Relaxed structures from a DFT study of H2 adsorbed on Al-terminated θ-CuAl2(001)

They can include metastable forms and reference structures, such as a clean host or a free molecule. Learned potentials proposed many of the starting structures, and made any amorphous part.

A slab (Al64Cu24H2), relaxed in rev-vdW-DF2 with the first 48 atoms held:
90
Lattice="12.0884 0 0 0 12.0884 0 0 0 25" pbc="T T F"
Al 3.979 0.957 6
Al 10.023 0.957 6
Al 0.957 2.065 6
Al 7.001 2.065 6
Al 5.088 3.979 6
Al 11.132 3.979 6
Al 2.065 5.088 6
Al 8.11 5.088 6
Al 3.979 7.001 6
Al 10.023 7.001 6
Al 0.957 8.11 6
Al 7.001 8.11 6
Al 5.088 10.023 6
Al 11.132 10.023 6
Al 2.065 11.132 6
Al 8.11 11.132 6
Cu 0 0 7.218
Cu 6.044 0 7.218
Cu 3.022 3.022 7.218
Cu 9.066 3.022 7.218
Cu 0 6.044 7.218
Cu 6.044 6.044 7.218
Cu 3.022 9.066 7.218
Cu 9.066 9.066 7.218
Al 2.065 0.957 8.435
Al 8.11 0.957 8.435
Al 5.088 2.065 8.435
Al 11.132 2.065 8.435
Al 0.957 3.979 8.435
Al 7.001 3.979 8.435
Al 3.979 5.088 8.435
Al 10.023 5.088 8.435
Al 2.065 7.001 8.435
Al 8.11 7.001 8.435
Al 5.088 8.11 8.435
Al 11.132 8.11 8.435
Al 0.957 10.023 8.435
Al 7.001 10.023 8.435
Al 3.979 11.132 8.435
Al 10.023 11.132 8.435
Cu 0 0 9.653
Cu 6.044 0 9.653
Cu 3.022 3.022 9.653
Cu 9.066 3.022 9.653
Cu 0 6.044 9.653
Cu 6.044 6.044 9.653
Cu 3.022 9.066 9.653
Cu 9.066 9.066 9.653
Al 3.967 0.945 10.814
Al 10.012 0.946 10.815
Al 0.945 2.077 10.815
Al 6.989 2.078 10.814
Al 5.099 3.968 10.815
Al 11.143 3.967 10.815
Al 2.077 5.099 10.815
Al 8.121 5.099 10.815
Al 3.967 6.989 10.815
Al 10.011 6.989 10.815
Al 0.945 8.121 10.815
Al 6.99 8.12 10.815
Al 5.099 10.011 10.814
Al 11.143 10.012 10.815
Al 2.076 11.143 10.815
Al 8.122 11.143 10.814
Cu 0 0 12.124
Cu 6.044 0 12.125
Cu 3.022 3.022 12.124
Cu 9.067 3.023 12.124
Cu 0 6.044 12.124
Cu 6.044 6.044 12.124
Cu 3.022 9.066 12.124
Cu 9.067 9.066 12.124
Al 2.094 0.928 13.101
Al 8.141 0.927 13.097
Al 5.117 2.096 13.098
Al 11.161 2.094 13.101
Al 0.927 3.949 13.1
Al 6.972 3.95 13.101
Al 3.95 5.117 13.101
Al 9.993 5.117 13.1
Al 2.095 6.971 13.1
Al 8.139 6.972 13.101
Al 5.115 8.138 13.101
Al 11.161 8.139 13.1
Al 0.928 9.994 13.101
Al 6.97 9.991 13.097
Al 3.948 11.162 13.097
Al 9.995 11.16 13.101
H 6.058 12.05 16.007
H 6.083 12.006 16.758

A slab (Al64Cu24H2), relaxed in rev-vdW-DF2 with the first 48 atoms held:
90
Lattice="12.0884 0 0 0 12.0884 0 0 0 25" pbc="T T F"
Al 3.979 0.957 6
Al 10.023 0.957 6
Al 0.957 2.065 6
Al 7.001 2.065 6
Al 5.088 3.979 6
Al 11.132 3.979 6
Al 2.065 5.088 6
Al 8.11 5.088 6
Al 3.979 7.001 6
Al 10.023 7.001 6
Al 0.957 8.11 6
Al 7.001 8.11 6
Al 5.088 10.023 6
Al 11.132 10.023 6
Al 2.065 11.132 6
Al 8.11 11.132 6
Cu 0 0 7.218
Cu 6.044 0 7.218
Cu 3.022 3.022 7.218
Cu 9.066 3.022 7.218
Cu 0 6.044 7.218
Cu 6.044 6.044 7.218
Cu 3.022 9.066 7.218
Cu 9.066 9.066 7.218
Al 2.065 0.957 8.435
Al 8.11 0.957 8.435
Al 5.088 2.065 8.435
Al 11.132 2.065 8.435
Al 0.957 3.979 8.435
Al 7.001 3.979 8.435
Al 3.979 5.088 8.435
Al 10.023 5.088 8.435
Al 2.065 7.001 8.435
Al 8.11 7.001 8.435
Al 5.088 8.11 8.435
Al 11.132 8.11 8.435
Al 0.957 10.023 8.435
Al 7.001 10.023 8.435
Al 3.979 11.132 8.435
Al 10.023 11.132 8.435
Cu 0 0 9.653
Cu 6.044 0 9.653
Cu 3.022 3.022 9.653
Cu 9.066 3.022 9.653
Cu 0 6.044 9.653
Cu 6.044 6.044 9.653
Cu 3.022 9.066 9.653
Cu 9.066 9.066 9.653
Al 3.967 0.944 10.814
Al 10.012 0.945 10.815
Al 0.945 2.077 10.814
Al 6.99 2.077 10.815
Al 5.1 3.967 10.814
Al 11.143 3.968 10.815
Al 2.077 5.1 10.814
Al 8.121 5.099 10.815
Al 3.967 6.99 10.815
Al 10.011 6.989 10.815
Al 0.945 8.121 10.815
Al 6.989 8.121 10.815
Al 5.099 10.011 10.815
Al 11.143 10.011 10.815
Al 2.076 11.143 10.815
Al 8.121 11.143 10.815
Cu 0 0 12.124
Cu 6.045 -0.001 12.124
Cu 3.023 3.022 12.124
Cu 9.067 3.022 12.124
Cu 0 6.044 12.124
Cu 6.045 6.045 12.124
Cu 3.022 9.066 12.124
Cu 9.066 9.066 12.124
Al 2.095 0.926 13.098
Al 8.139 0.928 13.101
Al 5.12 2.096 13.096
Al 11.161 2.094 13.101
Al 0.926 3.949 13.098
Al 6.973 3.951 13.101
Al 3.948 5.12 13.096
Al 9.994 5.117 13.101
Al 2.094 6.973 13.101
Al 8.14 6.971 13.1
Al 5.116 8.139 13.101
Al 11.162 8.139 13.1
Al 0.928 9.994 13.101
Al 6.971 9.993 13.1
Al 3.95 11.161 13.101
Al 9.993 11.162 13.1
H 3.121 3.031 16.008
H 3.133 3.034 16.76

A slab (Al64Cu24H2), relaxed in rev-vdW-DF2 with the first 48 atoms held:
90
Lattice="12.0884 0 0 0 12.0884 0 0 0 25" pbc="T T F"
Al 3.979 0.957 6
Al 10.023 0.957 6
Al 0.957 2.065 6
Al 7.001 2.065 6
Al 5.088 3.979 6
Al 11.132 3.979 6
Al 2.065 5.088 6
Al 8.11 5.088 6
Al 3.979 7.001 6
Al 10.023 7.001 6
Al 0.957 8.11 6
Al 7.001 8.11 6
Al 5.088 10.023 6
Al 11.132 10.023 6
Al 2.065 11.132 6
Al 8.11 11.132 6
Cu 0 0 7.218
Cu 6.044 0 7.218
Cu 3.022 3.022 7.218
Cu 9.066 3.022 7.218
Cu 0 6.044 7.218
Cu 6.044 6.044 7.218
Cu 3.022 9.066 7.218
Cu 9.066 9.066 7.218
Al 2.065 0.957 8.435
Al 8.11 0.957 8.435
Al 5.088 2.065 8.435
Al 11.132 2.065 8.435
Al 0.957 3.979 8.435
Al 7.001 3.979 8.435
Al 3.979 5.088 8.435
Al 10.023 5.088 8.435
Al 2.065 7.001 8.435
Al 8.11 7.001 8.435
Al 5.088 8.11 8.435
Al 11.132 8.11 8.435
Al 0.957 10.023 8.435
Al 7.001 10.023 8.435
Al 3.979 11.132 8.435
Al 10.023 11.132 8.435
Cu 0 0 9.653
Cu 6.044 0 9.653
Cu 3.022 3.022 9.653
Cu 9.066 3.022 9.653
Cu 0 6.044 9.653
Cu 6.044 6.044 9.653
Cu 3.022 9.066 9.653
Cu 9.066 9.066 9.653
Al 3.967 0.945 10.815
Al 10.012 0.946 10.815
Al 0.945 2.077 10.815
Al 6.989 2.077 10.815
Al 5.099 3.967 10.815
Al 11.143 3.967 10.815
Al 2.077 5.099 10.815
Al 8.121 5.098 10.815
Al 3.967 6.99 10.815
Al 10.012 6.989 10.814
Al 0.946 8.121 10.815
Al 6.989 8.121 10.814
Al 5.098 10.012 10.815
Al 11.144 10.011 10.814
Al 2.077 11.143 10.815
Al 8.121 11.144 10.814
Cu 0 0 12.124
Cu 6.044 0.001 12.124
Cu 3.022 3.022 12.124
Cu 9.066 3.022 12.124
Cu 0 6.044 12.124
Cu 6.044 6.044 12.124
Cu 3.022 9.066 12.124
Cu 9.066 9.066 12.125
Al 2.095 0.927 13.1
Al 8.138 0.928 13.101
Al 5.117 2.095 13.1
Al 11.161 2.094 13.101
Al 0.927 3.949 13.1
Al 6.972 3.95 13.101
Al 3.949 5.117 13.1
Al 9.995 5.116 13.101
Al 2.095 6.972 13.101
Al 8.14 6.969 13.098
Al 5.116 8.138 13.101
Al 11.163 8.139 13.098
Al 0.928 9.994 13.101
Al 6.969 9.993 13.097
Al 3.95 11.161 13.101
Al 9.993 11.163 13.098
H 9.035 9.069 16.051
H 9.002 9.09 16.802

A slab (Al64Cu24H2), relaxed in rev-vdW-DF2 with the first 48 atoms held:
90
Lattice="12.0884 0 0 0 12.0884 0 0 0 25" pbc="T T F"
Al 3.979 0.957 6
Al 10.023 0.957 6
Al 0.957 2.065 6
Al 7.001 2.065 6
Al 5.088 3.979 6
Al 11.132 3.979 6
Al 2.065 5.088 6
Al 8.11 5.088 6
Al 3.979 7.001 6
Al 10.023 7.001 6
Al 0.957 8.11 6
Al 7.001 8.11 6
Al 5.088 10.023 6
Al 11.132 10.023 6
Al 2.065 11.132 6
Al 8.11 11.132 6
Cu 0 0 7.218
Cu 6.044 0 7.218
Cu 3.022 3.022 7.218
Cu 9.066 3.022 7.218
Cu 0 6.044 7.218
Cu 6.044 6.044 7.218
Cu 3.022 9.066 7.218
Cu 9.066 9.066 7.218
Al 2.065 0.957 8.435
Al 8.11 0.957 8.435
Al 5.088 2.065 8.435
Al 11.132 2.065 8.435
Al 0.957 3.979 8.435
Al 7.001 3.979 8.435
Al 3.979 5.088 8.435
Al 10.023 5.088 8.435
Al 2.065 7.001 8.435
Al 8.11 7.001 8.435
Al 5.088 8.11 8.435
Al 11.132 8.11 8.435
Al 0.957 10.023 8.435
Al 7.001 10.023 8.435
Al 3.979 11.132 8.435
Al 10.023 11.132 8.435
Cu 0 0 9.653
Cu 6.044 0 9.653
Cu 3.022 3.022 9.653
Cu 9.066 3.022 9.653
Cu 0 6.044 9.653
Cu 6.044 6.044 9.653
Cu 3.022 9.066 9.653
Cu 9.066 9.066 9.653
Al 3.967 0.945 10.814
Al 10.011 0.945 10.815
Al 0.944 2.077 10.814
Al 6.99 2.077 10.815
Al 5.099 3.967 10.814
Al 11.142 3.968 10.815
Al 2.077 5.1 10.814
Al 8.121 5.099 10.815
Al 3.968 6.99 10.815
Al 10.011 6.989 10.815
Al 0.945 8.121 10.815
Al 6.989 8.121 10.815
Al 5.099 10.011 10.815
Al 11.143 10.011 10.815
Al 2.077 11.143 10.815
Al 8.121 11.143 10.815
Cu -0.001 0 12.124
Cu 6.044 0 12.124
Cu 3.022 3.022 12.125
Cu 9.066 3.022 12.124
Cu 0 6.045 12.124
Cu 6.044 6.044 12.124
Cu 3.022 9.066 12.124
Cu 9.066 9.066 12.124
Al 2.096 0.924 13.096
Al 8.139 0.928 13.101
Al 5.118 2.095 13.098
Al 11.16 2.094 13.101
Al 0.924 3.949 13.096
Al 6.972 3.95 13.101
Al 3.949 5.118 13.098
Al 9.994 5.116 13.101
Al 2.094 6.972 13.101
Al 8.139 6.971 13.1
Al 5.117 8.139 13.101
Al 11.162 8.14 13.1
Al 0.928 9.994 13.101
Al 6.971 9.993 13.1
Al 3.951 11.16 13.101
Al 9.993 11.161 13.1
H 2.925 2.979 16.016
H 2.878 2.967 16.766

A slab (Al64Cu24H2), relaxed in rev-vdW-DF2 with the first 48 atoms held:
90
Lattice="12.0884 0 0 0 12.0884 0 0 0 25" pbc="T T F"
Al 3.979 0.957 6
Al 10.023 0.957 6
Al 0.957 2.065 6
Al 7.001 2.065 6
Al 5.088 3.979 6
Al 11.132 3.979 6
Al 2.065 5.088 6
Al 8.11 5.088 6
Al 3.979 7.001 6
Al 10.023 7.001 6
Al 0.957 8.11 6
Al 7.001 8.11 6
Al 5.088 10.023 6
Al 11.132 10.023 6
Al 2.065 11.132 6
Al 8.11 11.132 6
Cu 0 0 7.218
Cu 6.044 0 7.218
Cu 3.022 3.022 7.218
Cu 9.066 3.022 7.218
Cu 0 6.044 7.218
Cu 6.044 6.044 7.218
Cu 3.022 9.066 7.218
Cu 9.066 9.066 7.218
Al 2.065 0.957 8.435
Al 8.11 0.957 8.435
Al 5.088 2.065 8.435
Al 11.132 2.065 8.435
Al 0.957 3.979 8.435
Al 7.001 3.979 8.435
Al 3.979 5.088 8.435
Al 10.023 5.088 8.435
Al 2.065 7.001 8.435
Al 8.11 7.001 8.435
Al 5.088 8.11 8.435
Al 11.132 8.11 8.435
Al 0.957 10.023 8.435
Al 7.001 10.023 8.435
Al 3.979 11.132 8.435
Al 10.023 11.132 8.435
Cu 0 0 9.653
Cu 6.044 0 9.653
Cu 3.022 3.022 9.653
Cu 9.066 3.022 9.653
Cu 0 6.044 9.653
Cu 6.044 6.044 9.653
Cu 3.022 9.066 9.653
Cu 9.066 9.066 9.653
Al 3.967 0.945 10.815
Al 10.011 0.945 10.815
Al 0.945 2.077 10.815
Al 6.99 2.076 10.815
Al 5.099 3.967 10.814
Al 11.143 3.967 10.815
Al 2.076 5.099 10.815
Al 8.122 5.099 10.814
Al 3.966 6.989 10.814
Al 10.012 6.99 10.815
Al 0.945 8.121 10.815
Al 6.989 8.122 10.814
Al 5.099 10.012 10.815
Al 11.143 10.011 10.815
Al 2.077 11.143 10.815
Al 8.121 11.143 10.815
Cu 0 0 12.124
Cu 6.044 0 12.124
Cu 3.022 3.022 12.124
Cu 9.067 3.022 12.124
Cu 0 6.044 12.124
Cu 6.044 6.044 12.125
Cu 3.022 9.067 12.124
Cu 9.067 9.067 12.124
Al 2.095 0.927 13.1
Al 8.139 0.928 13.101
Al 5.116 2.094 13.101
Al 11.162 2.095 13.1
Al 0.928 3.95 13.101
Al 6.971 3.948 13.098
Al 3.947 5.117 13.097
Al 9.994 5.116 13.101
Al 2.094 6.972 13.101
Al 8.141 6.971 13.097
Al 5.118 8.141 13.097
Al 11.161 8.139 13.101
Al 0.927 9.993 13.1
Al 6.973 9.995 13.101
Al 3.95 11.161 13.101
Al 9.993 11.162 13.1
H 6.041 6.044 16.023
H 6.033 6.063 16.775
